Relaxed point defects in SrOBaTe (P4/nmm)

Each is one defect in a periodic cell, named by the atoms that it adds and removes. Nearby atoms may have rearranged, and its site needn't be the most stable one. Unless it was free, the lattice is the bulk crystal's, which may come from another functional.

Na in place of one Sr atom (Ba12NaO12Sr11Te12, charge +1), loosely relaxed in r2SCAN:
48
Lattice="-4.9007 9.8014 0 0 -4.9007 -9.9182 -9.8014 -9.8014 0" pbc="T T T"
Sr -3.669 -6.18 -9.89
Sr -8.621 -6.104 -9.902
Na -10.674 -3.995 -9.853
Sr -3.763 -1.162 -9.834
Sr -8.44 -1.308 -9.702
Sr -6.111 -8.452 -9.613
O -12.594 -2.949 -9.424
O -3.708 1.334 -9.273
O -3.696 -3.697 -9.204
O -8.573 -8.481 -9.123
O -8.37 -3.701 -9.103
O -8.528 1.25 -9.081
Te -1.214 -1.228 -7.125
Te -5.941 3.896 -7.146
Te -11.011 -6.075 -7.034
Te -6.033 -1.201 -6.922
Te -10.823 -1.023 -6.898
Te -6.066 -6.158 -6.755
Ba -13.221 -3.458 -6.821
Ba -3.642 -3.687 -6.663
Ba -3.659 1.329 -6.706
Ba -8.611 -8.555 -6.588
Ba -8.512 -3.69 -6.621
Ba -8.368 1.342 -6.547
Ba -11.164 -6.112 -3.353
Ba -1.407 -1.356 -3.379
Ba -11 -1.193 -3.269
Ba -6.159 3.684 -3.252
Ba -6.175 -1.36 -3.205
Ba -6.276 -6.412 -3.083
Te -13.523 -3.62 -3.138
Te -8.833 -8.704 -2.966
Te -3.779 1.169 -2.997
Te -8.599 -3.803 -2.864
Te -3.847 -3.885 -2.786
Te -8.525 1.186 -2.843
O -11.235 -6.124 -0.822
O -11.055 -1.326 -0.777
O -1.288 -1.238 -0.85
O -6.139 3.693 -0.714
O -6.119 -1.308 -0.64
O -6.83 -6.997 -0.464
Sr -1.485 1.237 -0.277
Sr -13.475 -1.205 -0.217
Sr -8.903 -5.857 -0.063
Sr -6.075 1.16 -0.089
Sr -11.115 -3.593 -0.005
Sr -6.149 6.172 -0.047

Na in place of one Sr atom (Ba24NaO24Sr23Te24, charge -1), relaxed in r2SCAN:
96
Lattice="9.8014 -4.9007 -9.9182 9.8014 4.9007 9.9182 4.9007 -9.8014 9.9182" pbc="T T T"
Ba 11.057 -3.675 -6.686
Ba 8.58 -6.126 -3.259
Ba 13.483 -6.131 -3.258
Te 6.127 -3.684 -2.958
Te 11.026 -8.577 -2.937
Te 11.033 -3.676 -2.938
Te 15.921 -3.673 -2.939
O 13.482 -11.029 -0.732
O 8.57 -6.129 -0.73
O 13.485 -6.126 -0.726
O 3.68 -1.313 -0.748
O 8.574 -1.223 -0.732
O 13.476 -1.226 -0.726
O 18.383 -1.218 -0.732
Sr 13.476 -13.476 0.001
Sr 11.034 -11.026 0
Sr 8.578 -8.577 0.008
Sr 13.516 -8.601 0.002
Sr 11.028 -6.127 -0.001
Sr 15.942 -6.11 -0.001
Sr 8.54 -3.652 0.001
Sr 13.476 -3.675 0.008
Sr 11.021 -1.226 0.004
Sr 15.932 -1.222 -0.001
Sr 1.32 -1.136 -0.002
Sr 6.04 -1.143 0.003
O 11.035 -8.579 0.73
O 15.936 -8.569 0.737
O 6.12 -3.681 0.733
O 11.022 -3.672 0.733
O 15.933 -3.664 0.734
Te 8.576 -6.132 2.942
Te 13.475 -6.114 2.944
Te 13.475 -1.234 2.945
Te 13.473 -11.025 2.955
Te 18.372 -10.991 2.977
Te 18.378 -6.118 2.953
Te 3.678 -1.263 2.976
Te 8.581 -1.227 2.957
Te 18.374 -1.228 2.961
Ba 6.096 1.226 3.231
Ba 11.034 -8.574 3.262
Ba 15.921 -8.574 3.255
Ba 6.134 -3.677 3.257
Ba 11.017 -3.678 3.263
Ba 15.929 -3.675 3.261
Ba 20.828 -3.674 3.256
Ba 11.029 1.225 3.271
Ba 15.925 1.225 3.271
Ba 8.579 -10.997 6.689
Ba 13.474 -11.032 6.663
Ba 18.378 -11.023 6.659
Ba 8.576 -6.155 6.688
Ba 3.685 -6.122 6.665
Ba 13.471 -6.122 6.663
Ba 18.382 -6.127 6.659
Ba 8.577 -1.22 6.653
Ba 13.476 -1.232 6.655
Te 6.096 -8.576 6.943
Te 11.061 -8.576 6.941
Te 15.93 -8.571 6.98
Te 20.825 -8.576 6.98
Te 6.131 -3.671 6.964
Te 11.025 -3.674 6.958
Te 15.935 -3.679 6.968
Te 11.032 1.222 6.961
O 13.474 -6.132 9.183
O 18.379 -6.123 9.188
O 8.577 -6.04 9.172
O 13.471 -1.25 9.18
O 8.584 -1.202 9.182
Na 8.586 -8.571 9.933
Sr 13.48 -8.577 9.921
Sr 18.379 -8.576 9.922
Sr 6.216 -6.212 9.92
Sr 10.937 -6.213 9.918
Sr 15.924 -6.129 9.915
Sr 8.576 -3.665 9.921
Sr 13.441 -3.711 9.924
Sr 11.027 -1.225 9.917
Sr 15.915 -1.241 9.916
Sr 13.479 1.214 9.92
Sr 8.614 1.262 9.923
O 15.923 -3.687 10.648
O 6.048 -8.575 10.668
O 11.103 -8.577 10.667
O 15.941 -8.577 10.66
O 20.816 -8.576 10.66
O 11.019 -3.678 10.655
O 11.035 1.229 10.654
Te 13.48 -6.127 12.873
Te 18.379 -6.12 12.858
Te 13.477 -1.227 12.864
Ba 11.028 -3.68 13.175
Ba 15.924 -3.678 13.181
Ba 13.483 -6.129 16.581
